Relaxed surfaces of WRe2Ni9 (P63/mmc)

Miller indices refer to the conventional cell with roughly a = 5.1 Å, c = 12.2 Å. A slab's termination, or an adsorbate's site, needn't be the most stable one. Unless it was free, the lattice is the bulk crystal's, which may come from another functional.

A (0001) slab (18 Ni, 4 Re and 2 W atoms, net moment 2.1 μB), relaxed in r2SCAN:
24
Lattice="5.0511 0 0 -2.5256 4.3744 0 0 0 25.1842" pbc="T T F"
Ni 1.254 0.724 7.402
Ni 3.797 0.724 7.402
Ni 2.526 2.926 7.402
Re 0 2.916 7.462
W 2.526 1.458 9.397
Ni 0 1.476 9.489
Ni -1.247 3.636 9.489
Ni 1.247 3.636 9.489
Ni 1.268 0.732 11.528
Ni 3.783 0.732 11.528
Ni 2.526 2.91 11.528
Re 0 2.916 11.591
Re 2.526 1.458 13.593
Ni 0 1.464 13.656
Ni -1.257 3.642 13.656
Ni 1.257 3.642 13.656
Ni 1.278 0.738 15.696
Ni 3.773 0.738 15.696
Ni 2.526 2.898 15.696
W 0 2.916 15.787
Re 2.526 1.458 17.722
Ni 0 1.449 17.782
Ni -1.271 3.65 17.782
Ni 1.271 3.65 17.782

A (0001) slab with H2O added as an adsorbate (2 H, 54 Ni, 1 O, 12 Re and 6 W atoms, net moment 7.1 μB), relaxed in r2SCAN with the first 36 atoms held:
75
Lattice="0 8.7488 0 -7.5767 4.3744 0 0 0 25.1842" pbc="T T F"
Ni -1.254 0.724 6.152
Re -5.051 2.916 6.212
Ni -2.526 2.926 6.152
Re 0 2.916 6.212
Ni -6.322 5.099 6.152
Ni -3.78 5.099 6.152
Ni -1.271 5.099 6.152
Ni -5.051 7.3 6.152
Re -2.526 7.291 6.212
Ni 0 7.3 6.152
Ni -6.306 9.473 6.152
Ni -3.797 9.473 6.152
W -2.526 1.458 8.147
W -5.051 5.833 8.147
W 0 5.833 8.147
Ni 0 1.476 8.239
Ni -6.298 3.636 8.239
Ni -3.804 3.636 8.239
Ni -1.247 3.636 8.239
Ni -2.526 5.85 8.239
Ni -6.329 8.011 8.239
Ni -3.773 8.011 8.239
Ni -1.278 8.011 8.239
Ni -5.051 10.225 8.239
Ni -1.268 0.732 10.278
Re -5.051 2.916 10.341
Ni -2.526 2.91 10.278
Re 0 2.916 10.341
Ni -6.308 5.107 10.278
Ni -3.794 5.107 10.278
Ni -1.257 5.107 10.278
Ni -5.051 7.284 10.278
Re -2.526 7.291 10.341
Ni 0 7.284 10.278
Ni -6.319 9.481 10.278
Ni -3.783 9.481 10.278
Re -2.525 1.458 12.345
Re 0 5.832 12.345
Ni -6.311 3.648 12.401
Ni -3.79 3.647 12.399
Ni -1.257 3.642 12.399
Ni -7.573 5.833 12.401
Re -5.05 5.833 12.362
Ni -2.528 5.834 12.399
Ni -6.313 8.017 12.399
Ni -3.788 8.017 12.399
Ni -1.268 8.016 12.399
Ni -5.051 10.213 12.399
Ni -2.525 2.902 14.442
Ni -1.251 5.109 14.442
Ni -0.002 7.275 14.44
Ni -6.326 9.485 14.442
Ni -3.777 9.485 14.442
Ni -1.277 9.484 14.44
W -5.051 2.92 14.519
Ni -6.284 5.12 14.475
Ni -3.813 5.118 14.47
W -7.573 7.288 14.519
Ni -5.051 7.262 14.471
W -2.531 7.287 14.52
Ni -0.017 1.446 16.512
Ni -3.774 3.636 16.516
Ni -1.27 3.648 16.524
Ni -2.513 5.822 16.518
Re -0.001 5.833 16.459
Ni -6.315 8.036 16.517
Ni -3.791 8.036 16.517
Ni -1.254 8.024 16.522
Ni -5.052 10.199 16.524
Re -2.525 10.205 16.458
Ni -6.332 12.384 16.512
Re -5.044 5.836 16.562
O -5.128 5.782 18.82
H -5.192 4.84 19.036
H -5.989 6.168 19.038

A (0001) slab with NH3 added as an adsorbate (3 H, 1 N, 54 Ni, 12 Re and 6 W atoms, net moment 7.1 μB), relaxed in r2SCAN with the first 36 atoms held:
76
Lattice="0 8.7488 0 -7.5767 4.3744 0 0 0 25.1842" pbc="T T F"
Ni -1.254 0.724 6.152
Re -5.051 2.916 6.212
Ni -2.526 2.926 6.152
Re 0 2.916 6.212
Ni -6.322 5.099 6.152
Ni -3.78 5.099 6.152
Ni -1.271 5.099 6.152
Ni -5.051 7.3 6.152
Re -2.526 7.291 6.212
Ni 0 7.3 6.152
Ni -6.306 9.473 6.152
Ni -3.797 9.473 6.152
W -2.526 1.458 8.147
W -5.051 5.833 8.147
W 0 5.833 8.147
Ni 0 1.476 8.239
Ni -6.298 3.636 8.239
Ni -3.804 3.636 8.239
Ni -1.247 3.636 8.239
Ni -2.526 5.85 8.239
Ni -6.329 8.011 8.239
Ni -3.773 8.011 8.239
Ni -1.278 8.011 8.239
Ni -5.051 10.225 8.239
Ni -1.268 0.732 10.278
Re -5.051 2.916 10.341
Ni -2.526 2.91 10.278
Re 0 2.916 10.341
Ni -6.308 5.107 10.278
Ni -3.794 5.107 10.278
Ni -1.257 5.107 10.278
Ni -5.051 7.284 10.278
Re -2.526 7.291 10.341
Ni 0 7.284 10.278
Ni -6.319 9.481 10.278
Ni -3.783 9.481 10.278
Re -5.051 5.833 12.347
Re 0 5.833 12.347
Re -2.526 1.458 12.367
Ni -0.003 1.459 12.398
Ni -6.308 3.642 12.399
Ni -3.788 3.642 12.398
Ni -1.263 3.642 12.398
Ni -2.526 5.839 12.399
Ni -6.32 8.016 12.399
Ni -3.786 8.022 12.398
Ni -1.265 8.022 12.398
Ni -5.048 10.208 12.398
Ni -6.301 5.11 14.443
Ni -3.8 5.112 14.443
Ni -1.251 5.112 14.443
Ni -5.052 7.277 14.443
Ni -6.327 9.484 14.443
Ni -7.576 11.651 14.443
Ni -1.289 0.744 14.473
W -5.046 2.913 14.516
Ni -2.526 2.886 14.473
W -0.006 2.913 14.516
W -2.526 7.297 14.516
Ni -3.763 9.493 14.473
Ni -6.32 3.649 16.524
Ni -3.786 3.664 16.511
Ni -1.266 3.664 16.511
Ni -7.562 5.821 16.511
Re -5.052 5.833 16.461
Ni -2.526 5.825 16.524
Re 0 5.833 16.461
Ni -6.308 8.024 16.524
Ni -3.806 8.013 16.511
Ni -1.245 8.013 16.511
Ni -5.066 10.195 16.511
Re -2.526 1.458 16.596
N -2.522 1.456 18.815
H -3.348 1.933 19.161
H -1.696 1.933 19.159
H -2.522 9.251 19.159
